Relaxed point defects in NaTlO2 (R-3m)

Each is one defect in a periodic cell, named by the atoms that it adds and removes. Nearby atoms may have rearranged, and its site needn't be the most stable one. Unless it was free, the lattice is the bulk crystal's, which may come from another functional.

O in place of one Na atom (Na15O33Tl16, charge -2, atomic moments summing to 0.9 μB), loosely relaxed in r2SCAN:
64
Lattice="6.7326 -3.8871 -5.4741 0 7.7741 -5.4741 6.7326 3.8871 5.4741" pbc="T T T"
O 6.696 3.939 -10.833
O 6.741 1.763 -9.355
O 4.918 4.933 -9.378
O 8.547 4.923 -9.385
O 6.734 3.886 -7.01
Na 6.736 1.939 -5.505
Na 1.653 4.911 -5.472
Na 5.051 4.859 -5.499
Na 8.426 4.863 -5.497
O 3.37 0.042 -4.002
O 6.735 0 -4.025
O 10.099 0.043 -4.004
O 1.75 2.882 -4.017
O 5.063 2.922 -3.986
O 8.411 2.924 -3.985
O 11.725 2.885 -4.015
O 3.373 5.837 -4.022
O 6.739 5.828 -3.985
O 10.103 5.841 -4.023
O 5.101 8.73 -3.996
O 8.373 8.733 -3.994
Tl 6.737 -1.961 -2.811
Tl 1.679 6.808 -2.796
Tl 11.798 6.81 -2.803
Tl 3.356 -1.933 -2.725
Tl 1.682 0.975 -2.698
Tl 5.046 0.961 -2.747
Tl 8.425 0.96 -2.747
Tl 11.789 0.975 -2.696
Tl 0.005 3.886 -2.74
Tl 3.356 3.889 -2.744
Tl 6.736 3.888 -2.744
Tl 10.12 3.89 -2.745
Tl 5.048 6.816 -2.738
Tl 8.425 6.818 -2.739
Tl 6.736 9.735 -2.682
O 5.098 -0.952 -1.485
O 8.373 -0.951 -1.485
O 3.373 1.943 -1.464
O 6.735 1.948 -1.501
O 10.098 1.943 -1.464
O 1.749 4.894 -1.472
O 5.061 4.854 -1.502
O 8.411 4.855 -1.503
O 11.725 4.896 -1.474
O 3.374 7.735 -1.478
O 10.099 7.736 -1.48
O 6.735 7.778 -1.46
Na 3.337 0.007 -0.002
Na 6.736 0 -0.005
Na 10.145 0.009 -0.001
Na 1.654 2.862 -0.011
Na 5.047 2.914 0.01
Na 8.423 2.914 0.009
Na 11.819 2.862 -0.012
Na 3.368 5.833 -0.006
Na 6.735 5.838 0.011
Na 10.103 5.831 -0.008
Na 5.091 8.81 0
O 6.735 3.892 1.52
Tl 3.376 1.949 2.741
O 4.949 2.869 3.912
O 8.514 2.875 3.922
O 6.738 5.998 3.868

O in place of one Tl atom (Na16O33Tl15, charge +1, atomic moments summing to 1.7 μB), loosely relaxed in r2SCAN:
64
Lattice="6.7326 -3.8871 -5.4741 0 7.7741 -5.4741 6.7326 3.8871 5.4741" pbc="T T T"
Na 6.73 3.875 -10.936
O 6.773 1.947 -9.437
O 5.065 4.864 -9.419
O 8.434 4.851 -9.404
Tl 6.732 5.839 -8.193
Tl 10.094 5.825 -8.18
O 6.739 3.886 -6.943
Na 10.098 1.946 -5.468
Na 6.744 7.765 -5.473
Na 6.713 2.035 -5.37
Na 5.153 4.761 -5.364
Na 8.33 4.79 -5.343
O 10.13 -0.046 -4.007
O 6.713 0.05 -3.959
O 4.844 2.786 -4.043
O 8.549 2.807 -4.04
O 11.791 2.87 -3.994
O 3.455 5.79 -3.959
O 10.092 5.83 -4.004
O 6.753 5.999 -4.009
O 8.396 8.704 -3.97
O 5.051 8.769 -4.005
Tl 4.958 0.97 -2.852
Tl 8.465 1.001 -2.862
Tl 3.325 3.79 -2.852
Tl 10.039 3.857 -2.788
Tl 5.094 6.834 -2.834
Tl 8.397 6.762 -2.755
Tl 11.771 0.97 -2.734
Tl 13.442 3.864 -2.738
Tl 1.697 6.777 -2.713
Tl 11.787 6.779 -2.749
Tl 6.724 9.707 -2.72
Tl 10.095 9.709 -2.734
O 6.442 3.72 -2.001
O 8.375 -0.859 -1.544
O 5.075 -0.85 -1.528
O 3.34 1.907 -1.504
O 10.052 1.924 -1.479
O 1.817 4.805 -1.546
O 11.798 4.837 -1.538
O 3.447 7.677 -1.538
O 6.703 7.731 -1.495
O 10.071 7.779 -1.537
O 6.553 2.468 -1.424
O 5.41 4.444 -1.422
O 8.59 5.002 -1.4
Na 10.127 5.823 -0.05
Na 3.36 -0.004 -0.011
Na 10.089 0 -0.007
Na 1.678 2.906 -0.014
Na 11.762 2.899 -0.027
Na 8.454 2.981 -0.011
Na 6.814 5.831 0.006
Na 5.05 8.706 0.016
Na 8.399 8.733 -0.014
Na 4.901 2.816 0.138
O 10.028 3.809 1.456
O 6.728 3.859 1.503
O 8.332 6.766 1.469
Tl 8.373 4.83 2.749
O 5.027 2.894 3.991
O 8.413 2.885 3.995
O 6.716 5.812 4.006

O in place of one Tl atom (Na16O33Tl15, charge -1), loosely relaxed in r2SCAN:
64
Lattice="6.7326 -3.8871 -5.4741 0 7.7741 -5.4741 6.7326 3.8871 5.4741" pbc="T T T"
O 6.741 1.948 -9.453
O 5.068 4.858 -9.436
O 8.413 4.855 -9.425
O 6.739 3.896 -6.953
Na -0.001 7.741 -5.45
Na 3.377 7.767 -5.479
Na 6.726 2.031 -5.403
Na 5.152 4.772 -5.37
Na 8.31 4.773 -5.359
O 4.851 2.765 -4.097
O 8.594 2.762 -4.095
O 6.724 6.038 -4.122
O 10.139 -0.071 -3.988
O 6.732 0.025 -3.997
O 1.634 2.875 -3.975
O 11.808 2.876 -3.971
O 3.381 5.803 -4.012
O 10.106 5.817 -4.041
O 5.048 8.767 -4
O 8.408 8.76 -4.002
Tl 4.99 1 -2.871
Tl 8.465 1.001 -2.873
Tl 3.41 3.829 -2.794
Tl 10.034 3.854 -2.782
Tl 5.112 6.714 -2.805
Tl 8.364 6.707 -2.795
Tl 6.729 -1.933 -2.724
Tl 11.784 0.958 -2.706
Tl 1.695 6.771 -2.734
Tl 11.769 6.777 -2.74
Tl 3.384 9.687 -2.721
Tl 6.733 9.671 -2.729
Tl 10.078 9.692 -2.736
O 5.083 -0.829 -1.562
O 8.378 -0.833 -1.561
O 6.651 3.744 -1.586
O 3.357 1.903 -1.48
O 10.077 1.91 -1.478
O 1.713 4.824 -1.531
O 11.798 4.836 -1.526
O 8.601 4.903 -1.454
O 3.407 7.726 -1.541
O 6.723 7.73 -1.478
O 10.094 7.776 -1.536
O 6.637 2.377 -1.402
O 4.95 4.778 -1.419
Na 6.766 5.715 -0.063
Na 10.083 -0.003 -0.003
Na 6.727 0.058 -0.022
Na 1.685 2.905 -0.013
Na 11.77 2.904 -0.015
Na 8.454 2.988 0.003
Na 3.414 5.807 -0.034
Na 10.067 5.818 -0.038
Na 5.053 8.693 0.002
Na 8.414 8.687 -0.011
Na 4.962 2.943 0.076
O 10.041 3.81 1.476
O 6.729 3.866 1.553
Tl 6.729 7.751 2.738
Tl 8.399 4.836 2.769
O 5.04 2.888 4.009
O 8.412 2.885 4.016
O 6.724 5.804 4.034

O in place of one Tl atom (Na16O33Tl15, charge -3), loosely relaxed in r2SCAN:
64
Lattice="6.7326 -3.8871 -5.4741 0 7.7741 -5.4741 6.7326 3.8871 5.4741" pbc="T T T"
O 6.742 1.97 -9.487
O 5.068 4.862 -9.486
O 8.408 4.856 -9.482
Tl 10.095 5.822 -8.193
O 6.734 3.897 -6.987
Na 3.382 1.97 -5.479
Na 10.079 2.011 -5.486
Na 6.737 2.042 -5.396
Na 5.133 4.793 -5.365
Na 8.33 4.821 -5.37
Na 6.726 7.717 -5.435
O 6.724 -0.022 -4.051
O 4.896 2.788 -4.101
O 8.571 2.837 -4.091
O 6.728 5.989 -4.071
O 3.329 -0.044 -4.003
O 10.117 -0.036 -3.981
O 11.795 2.928 -3.957
O 3.349 5.841 -4.044
O 10.13 5.856 -4.048
O 8.418 8.746 -3.97
O 5.033 8.758 -3.967
O 1.704 2.932 -3.945
Tl 6.734 -1.925 -2.75
Tl 5.066 1.041 -2.811
Tl 8.436 1.037 -2.844
Tl 0.018 3.892 -2.755
Tl 5.102 6.729 -2.754
Tl 8.362 6.714 -2.752
Tl 1.703 0.991 -2.746
Tl 11.785 1.003 -2.724
Tl 3.541 3.888 -2.72
Tl 9.983 3.904 -2.744
Tl 1.71 6.783 -2.746
Tl 11.767 6.795 -2.75
Tl 6.736 9.703 -2.737
O 8.412 -0.967 -1.528
O 5.045 -0.939 -1.543
O 3.372 1.908 -1.468
O 10.124 1.934 -1.472
O 6.459 3.019 -1.51
O 1.666 4.855 -1.515
O 11.82 4.861 -1.529
O 3.336 7.82 -1.508
O 6.737 7.813 -1.46
O 10.128 7.822 -1.524
O 6.823 1.587 -1.375
O 8.659 5.024 -1.403
O 4.807 5.062 -1.391
Na 6.725 5.588 -0.216
Na 8.323 3.013 -0.133
Na 0.004 0 -0.005
Na 3.395 -0.013 -0.016
Na 10.053 0.015 -0.013
Na 1.681 2.931 -0.031
Na 4.942 3 0.035
Na 11.765 2.954 -0.026
Na 5.046 8.713 -0.002
Na 8.443 8.698 -0.005
O 6.728 3.898 1.542
Tl 10.093 1.942 2.719
O 5.055 2.934 3.995
O 8.41 2.928 3.993
O 6.748 5.825 4.007

O in place of one Tl atom (Na16O33Tl15, charge +2, atomic moments summing to 0.8 μB), loosely relaxed in r2SCAN:
64
Lattice="6.7326 -3.8871 -5.4741 0 7.7741 -5.4741 6.7326 3.8871 5.4741" pbc="T T T"
Na 6.728 3.88 -10.933
O 6.765 1.937 -9.434
O 8.436 4.844 -9.388
O 5.056 4.853 -9.406
Tl 6.728 5.837 -8.189
Tl 10.096 5.837 -8.187
O 6.737 3.863 -6.954
Na 3.389 1.929 -5.476
Na 10.092 1.939 -5.463
Na 6.702 2.026 -5.375
Na 5.142 4.764 -5.375
Na 8.305 4.789 -5.359
O 3.309 -0.049 -3.994
O 10.128 -0.023 -4.005
O 4.888 2.822 -4.016
O 8.531 2.836 -4.047
O 1.615 2.888 -3.996
O 11.8 2.882 -4.006
O 10.08 5.818 -4.004
O 6.7 5.979 -4.036
O 5.05 8.775 -3.994
O 8.398 8.77 -4.003
O 6.721 0.056 -3.945
O 3.467 5.809 -3.947
Tl 4.963 0.968 -2.835
Tl 8.467 1.005 -2.85
Tl 3.341 3.786 -2.836
Tl 10.065 3.839 -2.818
Tl 5.095 6.823 -2.842
Tl 8.39 6.8 -2.84
Tl 11.776 0.964 -2.732
Tl 13.454 3.86 -2.73
Tl 1.688 6.781 -2.717
Tl 11.778 6.786 -2.744
Tl 10.084 9.703 -2.727
O 6.5 3.727 -1.98
O 1.821 4.81 -1.551
O 5.061 -0.883 -1.527
O 8.379 -0.873 -1.535
O 3.355 1.911 -1.49
O 10.051 1.945 -1.498
O 11.761 4.832 -1.548
O 3.473 7.649 -1.542
O 6.677 7.686 -1.53
O 10.035 7.714 -1.524
O 6.6 2.481 -1.425
O 5.474 4.45 -1.435
O 8.538 4.964 -1.399
Na 3.362 -0.007 -0.009
Na 6.732 -0.002 -0.005
Na 10.091 0.007 -0.01
Na 1.677 2.907 -0.006
Na 11.756 2.898 -0.02
Na 8.475 2.958 0.032
Na 6.797 5.846 0.031
Na 5.047 8.717 0.001
Na 8.383 8.718 -0.026
Na 4.9 2.823 0.14
O 6.729 3.886 1.497
Tl 6.727 1.95 2.726
Tl 8.38 4.824 2.76
O 5.032 2.889 3.982
O 8.403 2.867 4.002
O 6.717 5.817 4.005

O in place of one Tl atom (Na16O33Tl15, charge -2, atomic moments summing to 0.9 μB), loosely relaxed in r2SCAN:
64
Lattice="6.7326 -3.8871 -5.4741 0 7.7741 -5.4741 6.7326 3.8871 5.4741" pbc="T T T"
O 6.73 1.963 -9.476
O 5.06 4.861 -9.467
O 8.398 4.861 -9.466
O 6.727 3.909 -6.97
Na 3.366 1.984 -5.5
Na 10.092 1.988 -5.498
Na 3.386 7.769 -5.479
Na 10.063 7.765 -5.483
Na 6.728 2.047 -5.404
Na 8.314 4.799 -5.351
Na 5.144 4.802 -5.347
O 4.894 2.79 -4.07
O 8.568 2.79 -4.074
O 6.731 6.033 -4.103
O 6.729 0.002 -4.03
O 1.674 2.902 -3.954
O 11.792 2.9 -3.956
O 3.347 5.834 -4.038
O 10.112 5.832 -4.038
O 5.042 8.753 -3.98
O 8.42 8.752 -3.979
Tl 5.001 0.993 -2.879
Tl 8.461 0.992 -2.883
Tl 5.103 6.714 -2.763
Tl 8.356 6.712 -2.761
Tl 6.728 -1.931 -2.747
Tl 1.68 0.976 -2.726
Tl 11.783 0.975 -2.726
Tl 3.462 3.885 -2.741
Tl 9.999 3.882 -2.744
Tl 1.695 6.786 -2.745
Tl 11.763 6.785 -2.746
Tl 3.372 9.696 -2.733
Tl 6.73 9.68 -2.73
Tl 10.088 9.697 -2.732
O 5.066 -0.872 -1.562
O 8.391 -0.875 -1.564
O 3.383 1.91 -1.48
O 10.079 1.908 -1.482
O 6.726 3.255 -1.54
O 1.652 4.854 -1.516
O 11.803 4.852 -1.519
O 3.338 7.807 -1.517
O 6.729 7.78 -1.457
O 10.118 7.806 -1.517
O 4.826 4.981 -1.412
O 8.628 4.974 -1.415
O 6.742 1.862 -1.349
Na 6.73 5.639 -0.158
Na 6.731 0.014 0.005
Na 1.689 2.92 -0.032
Na 11.767 2.915 -0.036
Na 5.005 2.992 0
Na 8.459 2.992 0
Na 5.034 8.699 -0.001
Na 8.424 8.7 0.002
Na 6.73 11.65 0.001
O 3.414 3.82 1.466
O 10.049 3.822 1.467
O 6.731 3.871 1.536
Tl 6.73 7.771 2.726
O 5.048 2.917 3.997
O 8.411 2.917 3.997
O 6.731 5.813 4.012

Na in place of one O atom (Na17O31Tl16, charge +1), relaxed in r2SCAN:
64
Lattice="6.7326 -3.8871 -5.4741 0 7.7741 -5.4741 6.7326 3.8871 5.4741" pbc="T T T"
O 6.735 1.935 -9.488
O 5.041 4.868 -9.498
O 8.435 4.869 -9.497
Tl 5.088 2.938 -8.2
Tl 8.382 2.94 -8.194
Tl 6.737 5.791 -8.212
Na 6.737 1.414 -5.467
Na 6.731 3.896 -5.454
Na 4.583 5.128 -5.469
Na 8.884 5.124 -5.467
O 5.117 2.955 -4.072
O 8.351 2.955 -4.074
O 6.735 5.754 -4.068
O 3.386 0.02 -4.02
O 10.086 0.021 -4.019
O 1.708 2.923 -4.018
O 11.762 2.924 -4.015
O 5.06 8.723 -4.022
O 8.415 8.722 -4.021
O 6.735 -0.092 -3.927
O 3.283 5.879 -3.923
O 10.186 5.878 -3.925
Tl 5.047 0.967 -2.759
Tl 8.424 0.968 -2.761
Tl 3.361 3.885 -2.759
Tl 10.107 3.887 -2.758
Tl 5.052 6.81 -2.759
Tl 8.42 6.808 -2.759
Tl 6.736 3.886 -2.639
O 5.032 -0.996 -1.504
O 8.442 -0.996 -1.505
O 6.735 1.919 -1.516
O 3.385 1.952 -1.537
O 10.084 1.953 -1.538
O 1.662 4.85 -1.496
O 5.033 4.869 -1.516
O 8.436 4.869 -1.515
O 11.81 4.851 -1.497
O 3.367 7.801 -1.501
O 6.736 7.756 -1.542
O 10.109 7.8 -1.503
Na 6.74 -0.014 -0.035
Na 3.328 0.062 -0.033
Na 10.147 0.06 -0.035
Na 1.719 2.853 -0.035
Na 5.048 2.913 -0.012
Na 8.422 2.912 -0.012
Na 11.752 2.853 -0.037
Na 3.363 5.836 -0.03
Na 6.734 5.837 -0.011
Na 10.111 5.834 -0.032
Na 5.128 8.756 -0.029
Na 8.34 8.756 -0.027
O 6.736 3.888 1.444
Tl 6.736 1.947 2.687
Tl 3.385 1.952 2.67
Tl 10.09 1.951 2.669
Tl 5.057 4.858 2.692
Tl 8.415 4.859 2.691
Tl 6.737 7.763 2.677
O 5.052 2.915 3.934
O 8.422 2.914 3.934
O 6.735 5.834 3.937
Na 6.74 3.886 5.44

Na in place of one O atom (Na17O31Tl16, charge +3), loosely relaxed in r2SCAN:
64
Lattice="6.7326 -3.8871 -5.4741 0 7.7741 -5.4741 6.7326 3.8871 5.4741" pbc="T T T"
O 6.737 2.024 -9.401
O 5.122 4.82 -9.406
O 8.354 4.822 -9.406
Na 6.735 1.44 -5.484
Na 4.618 5.114 -5.485
Na 8.851 5.113 -5.482
Na 6.734 3.883 -5.414
O 5.125 2.957 -4.079
O 8.346 2.958 -4.078
O 6.736 5.745 -4.079
O 3.401 0.002 -3.994
O 6.737 -0.038 -3.972
O 10.072 0.003 -3.993
O 1.702 2.941 -3.994
O 11.769 2.941 -3.993
O 3.336 5.849 -3.972
O 10.136 5.848 -3.973
O 5.038 8.719 -3.994
O 8.435 8.718 -3.994
Tl 6.737 -1.86 -2.812
Tl 5.044 0.998 -2.771
Tl 8.427 0.999 -2.77
Tl 3.387 3.867 -2.771
Tl 10.084 3.868 -2.77
Tl 1.761 6.763 -2.811
Tl 5.079 6.799 -2.771
Tl 8.393 6.798 -2.77
Tl 11.713 6.761 -2.811
Tl 6.735 3.888 -2.621
O 5.09 -1.031 -1.528
O 8.382 -1.031 -1.527
O 6.735 1.91 -1.521
O 3.381 1.952 -1.533
O 10.088 1.953 -1.533
O 1.65 4.923 -1.527
O 5.021 4.879 -1.522
O 8.448 4.879 -1.521
O 11.82 4.921 -1.526
O 3.298 7.777 -1.527
O 6.735 7.761 -1.535
O 10.175 7.776 -1.529
Na 6.739 0.005 -0.017
Na 3.356 0.06 -0.041
Na 10.118 0.06 -0.042
Na 1.729 2.875 -0.042
Na 5.05 2.916 -0.002
Na 8.418 2.915 -0.002
Na 11.741 2.875 -0.042
Na 3.373 5.828 -0.016
Na 6.734 5.832 -0.001
Na 10.098 5.827 -0.017
Na 5.108 8.729 -0.042
Na 8.362 8.729 -0.041
O 6.736 3.887 1.469
Tl 3.394 1.959 2.694
Tl 6.736 1.952 2.704
Tl 10.079 1.958 2.693
Tl 5.06 4.856 2.706
Tl 8.412 4.855 2.705
Tl 6.735 7.749 2.695
O 5.042 2.911 3.96
O 8.431 2.909 3.959
O 6.735 5.846 3.96
Na 6.741 3.886 5.414

Na in place of one O atom (Na17O31Tl16, charge +2, atomic moments summing to 0.7 μB), relaxed in r2SCAN:
64
Lattice="6.7326 -3.8871 -5.4741 0 7.7741 -5.4741 6.7326 3.8871 5.4741" pbc="T T T"
O 5.077 4.846 -9.455
O 8.397 4.847 -9.455
O 6.736 1.975 -9.449
Na 6.734 1.429 -5.482
Na 4.608 5.117 -5.482
Na 8.863 5.119 -5.48
Na 6.735 3.885 -5.444
O 5.123 2.957 -4.073
O 8.347 2.957 -4.072
O 6.736 5.746 -4.072
O 6.736 -0.061 -3.953
O 3.392 0.011 -4.004
O 10.08 0.012 -4.003
O 1.705 2.931 -4.003
O 11.767 2.931 -4.002
O 3.314 5.861 -3.953
O 10.158 5.86 -3.953
O 5.05 8.722 -4.004
O 8.423 8.721 -4.005
Tl 6.736 -1.917 -2.778
Tl 5.048 0.984 -2.765
Tl 8.423 0.984 -2.766
Tl 3.376 3.879 -2.765
Tl 10.094 3.879 -2.764
Tl 1.71 6.792 -2.773
Tl 5.065 6.801 -2.766
Tl 8.407 6.801 -2.765
Tl 11.762 6.791 -2.773
Tl 6.735 3.888 -2.627
O 5.06 -1.009 -1.516
O 8.412 -1.009 -1.517
O 6.735 1.916 -1.516
O 3.384 1.953 -1.534
O 10.086 1.953 -1.534
O 1.658 4.886 -1.512
O 5.027 4.874 -1.515
O 8.442 4.874 -1.515
O 11.811 4.885 -1.513
O 3.335 7.787 -1.516
O 6.735 7.757 -1.538
O 10.138 7.786 -1.517
Na 6.738 0.002 -0.025
Na 3.349 0.06 -0.039
Na 10.125 0.059 -0.039
Na 1.726 2.869 -0.038
Na 5.049 2.914 -0.003
Na 8.421 2.913 -0.004
Na 11.744 2.868 -0.039
Na 3.371 5.831 -0.022
Na 6.734 5.835 -0.003
Na 10.099 5.829 -0.023
Na 5.114 8.737 -0.037
Na 8.357 8.736 -0.037
O 6.736 3.888 1.46
Tl 3.388 1.955 2.685
Tl 6.737 1.952 2.699
Tl 10.085 1.955 2.684
Tl 5.06 4.857 2.702
Tl 8.412 4.856 2.702
Tl 6.736 7.757 2.688
O 5.046 2.912 3.949
O 8.427 2.912 3.949
O 6.735 5.841 3.951
Na 6.739 3.888 5.426

Na in place of one Tl atom (Na17O32Tl15, charge -2), loosely relaxed in r2SCAN:
64
Lattice="6.7326 -3.8871 -5.4741 0 7.7741 -5.4741 6.7326 3.8871 5.4741" pbc="T T T"
O 6.732 1.954 -9.468
O 5.061 4.85 -9.468
O 8.404 4.85 -9.468
O 6.731 3.888 -6.975
Na 6.74 1.983 -5.418
Na 5.087 4.831 -5.416
Na 8.375 4.835 -5.416
O 3.369 -0.012 -3.971
O 6.735 -0.03 -4.017
O 10.1 -0.016 -3.973
O 1.673 2.921 -3.972
O 4.969 2.868 -4.031
O 8.497 2.868 -4.031
O 11.792 2.92 -3.975
O 3.34 5.842 -4.015
O 10.124 5.844 -4.017
O 6.732 5.921 -4.031
O 5.038 8.749 -3.973
O 8.427 8.75 -3.973
Tl 6.732 -1.931 -2.74
Tl 1.696 0.977 -2.743
Tl 5.089 1.037 -2.741
Tl 8.38 1.035 -2.74
Tl 11.771 0.977 -2.745
Tl 3.44 3.887 -2.74
Na 6.733 3.886 -2.74
Tl 10.024 3.887 -2.741
Tl 5.085 6.735 -2.741
Tl 8.379 6.736 -2.741
Tl 1.694 6.794 -2.739
Tl 11.77 6.794 -2.739
Tl 6.733 9.703 -2.744
O 5.039 -0.975 -1.51
O 8.425 -0.978 -1.51
O 3.342 1.93 -1.464
O 10.125 1.928 -1.467
O 1.669 4.852 -1.508
O 11.791 4.851 -1.509
O 3.365 7.785 -1.51
O 6.731 7.803 -1.466
O 10.099 7.787 -1.51
O 6.735 1.852 -1.448
O 4.968 4.904 -1.449
O 8.496 4.905 -1.449
Na 5.085 2.935 -0.064
Na 8.374 2.933 -0.064
Na 6.732 5.781 -0.065
Na 3.378 -0.002 -0.004
Na 6.732 -0.002 -0.004
Na 10.087 -0.003 -0.004
Na 1.688 2.924 -0.004
Na 11.774 2.925 -0.004
Na 3.366 5.83 -0.003
Na 10.099 5.829 -0.003
Na 5.043 8.733 -0.004
Na 8.421 8.734 -0.004
O 6.735 3.885 1.492
Tl 3.365 1.941 2.733
Tl 10.099 1.943 2.732
Tl 6.731 7.772 2.732
O 5.06 2.921 3.984
O 8.404 2.921 3.985
O 6.733 5.817 3.985
Na 6.732 3.885 5.469

Na in place of one Tl atom (Na17O32Tl15, charge -1, atomic moments summing to 0.9 μB), relaxed in r2SCAN:
64
Lattice="6.7326 -3.8871 -5.4741 0 7.7741 -5.4741 6.7326 3.8871 5.4741" pbc="T T T"
O 6.732 1.948 -9.46
O 5.057 4.854 -9.464
O 8.409 4.854 -9.463
O 6.732 3.882 -6.978
Na 6.736 1.983 -5.425
Na 5.088 4.835 -5.422
Na 8.375 4.838 -5.422
O 3.372 -0.006 -3.974
O 6.734 -0.018 -4.011
O 10.095 -0.006 -3.974
O 1.681 2.928 -3.967
O 4.972 2.872 -4.021
O 8.493 2.872 -4.021
O 11.785 2.928 -3.968
O 3.351 5.836 -4.003
O 10.115 5.837 -4.004
O 6.733 5.919 -4.017
O 5.04 8.742 -3.972
O 8.426 8.742 -3.972
Tl 6.732 -1.932 -2.741
Tl 1.694 0.971 -2.738
Tl 5.083 1.022 -2.741
Tl 8.383 1.022 -2.741
Tl 11.772 0.971 -2.738
Tl 3.434 3.885 -2.741
Na 6.732 3.886 -2.741
Tl 10.031 3.886 -2.741
Tl 5.083 6.749 -2.741
Tl 8.382 6.75 -2.74
Tl 1.692 6.801 -2.744
Tl 11.772 6.801 -2.744
Tl 6.733 9.703 -2.742
O 5.039 -0.97 -1.511
O 8.425 -0.971 -1.51
O 3.351 1.936 -1.477
O 6.733 1.852 -1.464
O 10.114 1.935 -1.478
O 1.679 4.844 -1.514
O 11.784 4.843 -1.515
O 4.971 4.9 -1.461
O 8.493 4.9 -1.461
O 3.37 7.777 -1.509
O 6.732 7.791 -1.471
O 10.094 7.778 -1.508
Na 5.088 2.933 -0.058
Na 8.373 2.931 -0.059
Na 6.732 5.784 -0.059
Na 3.377 -0.002 -0.004
Na 6.732 -0.002 -0.004
Na 10.088 -0.002 -0.004
Na 1.689 2.92 -0.003
Na 11.775 2.921 -0.003
Na 3.367 5.83 -0.004
Na 10.099 5.829 -0.003
Na 5.043 8.738 -0.004
Na 8.421 8.739 -0.004
O 6.734 3.89 1.496
Tl 3.366 1.942 2.733
Tl 10.099 1.942 2.732
Tl 6.732 7.773 2.732
O 5.056 2.918 3.98
O 8.408 2.918 3.981
O 6.732 5.824 3.977
Na 6.732 3.886 5.47

Tl in place of one O atom (Na16O31Tl17, charge +3), relaxed in r2SCAN:
64
Lattice="6.7326 -3.8871 -5.4741 0 7.7741 -5.4741 6.7326 3.8871 5.4741" pbc="T T T"
O 6.736 2.022 -9.378
O 5.115 4.822 -9.386
O 8.357 4.823 -9.386
Na 6.739 1.255 -5.554
Tl 6.735 3.884 -5.599
Na 4.461 5.208 -5.551
Na 9.008 5.208 -5.55
O 5.158 2.975 -4.083
O 8.314 2.974 -4.083
O 6.737 5.706 -4.079
O 3.396 0.011 -4.006
O 10.076 0.012 -4.005
O 1.708 2.934 -4.006
O 11.763 2.933 -4.006
O 5.047 8.716 -4.007
O 8.425 8.716 -4.007
O 6.737 -0.056 -3.94
O 3.32 5.859 -3.939
O 10.153 5.857 -3.939
Tl 6.736 -1.885 -2.759
Tl 5.045 0.979 -2.762
Tl 8.427 0.98 -2.761
Tl 3.37 3.878 -2.762
Tl 10.101 3.877 -2.761
Tl 1.738 6.774 -2.754
Tl 5.062 6.806 -2.761
Tl 8.41 6.806 -2.76
Tl 11.734 6.774 -2.754
Tl 6.736 3.888 -2.542
O 6.736 7.747 -1.552
O 5.057 -0.987 -1.533
O 8.413 -0.986 -1.533
O 6.735 1.907 -1.518
O 3.394 1.959 -1.548
O 10.078 1.96 -1.546
O 1.676 4.872 -1.529
O 5.019 4.88 -1.519
O 8.452 4.88 -1.518
O 11.796 4.873 -1.529
O 3.352 7.78 -1.529
O 10.12 7.78 -1.53
Na 6.735 0.004 -0.014
Na 3.328 0.093 -0.033
Na 10.143 0.092 -0.033
Na 1.746 2.834 -0.033
Na 11.731 2.839 -0.031
Na 5.048 2.914 0.001
Na 8.421 2.913 0.001
Na 3.372 5.828 -0.014
Na 6.734 5.835 0.001
Na 10.099 5.829 -0.013
Na 5.151 8.736 -0.032
Na 8.322 8.739 -0.029
O 6.736 3.886 1.464
Tl 3.395 1.959 2.675
Tl 6.736 1.953 2.701
Tl 10.077 1.959 2.674
Tl 5.062 4.855 2.704
Tl 8.41 4.855 2.703
Tl 6.736 7.747 2.676
O 5.043 2.911 3.957
O 8.427 2.91 3.957
O 6.736 5.843 3.958
Na 6.735 3.887 5.452

Tl in place of one Na atom (Na15O32Tl17, charge +2), loosely relaxed in r2SCAN:
64
Lattice="6.7326 -3.8871 -5.4741 0 7.7741 -5.4741 6.7326 3.8871 5.4741" pbc="T T T"
O 6.736 2.048 -9.54
O 5.143 4.814 -9.535
O 8.331 4.814 -9.536
Tl 5.031 2.907 -8.164
Tl 8.441 2.907 -8.164
Tl 6.737 5.862 -8.162
O 6.735 3.892 -6.997
Na 8.436 -0.927 -5.475
Na 3.369 1.944 -5.476
Na 6.734 1.945 -5.458
Na 1.714 4.83 -5.48
Na 5.051 4.861 -5.46
Na 8.418 4.861 -5.46
Na 10.068 7.77 -5.476
O 3.372 -0.04 -3.97
O 6.739 -0.02 -3.96
O 10.101 -0.039 -3.968
O 1.65 2.941 -3.97
O 5.046 2.913 -3.986
O 8.426 2.915 -3.987
O 11.821 2.942 -3.971
O 3.346 5.842 -3.963
O 6.735 5.839 -3.988
O 10.123 5.848 -3.962
O 5.014 8.766 -3.972
O 8.457 8.766 -3.971
Tl 3.37 -1.94 -2.741
Tl 5.059 0.986 -2.74
Tl 8.414 0.988 -2.737
Tl 0.003 3.892 -2.741
Tl 3.382 3.889 -2.739
Tl 6.735 3.89 -2.74
Tl 10.089 3.892 -2.742
Tl 5.057 6.794 -2.743
Tl 8.41 6.795 -2.74
O 5.015 -0.986 -1.51
O 8.457 -0.985 -1.508
O 3.347 1.934 -1.518
O 6.735 1.941 -1.492
O 10.125 1.938 -1.519
O 1.649 4.842 -1.512
O 11.82 4.841 -1.511
O 5.044 4.867 -1.493
O 8.425 4.867 -1.493
O 3.37 7.82 -1.511
O 6.732 7.802 -1.521
O 10.1 7.819 -1.512
Tl 0.004 0.004 -0.004
Na 3.403 0.011 -0.002
Na 6.734 0.002 -0.002
Na 5.052 2.918 -0.02
Na 8.417 2.918 -0.02
Na 11.763 2.947 -0.004
Na 3.368 5.833 -0.003
Na 6.734 5.836 -0.023
Na 5.04 8.713 -0.004
O 6.736 3.89 1.515
Tl 3.37 1.947 2.735
Tl 6.735 1.919 2.681
Tl 5.03 4.877 2.682
Tl 8.442 4.876 2.681
O 5.142 2.97 4.052
O 8.33 2.969 4.054
O 6.737 5.735 4.056
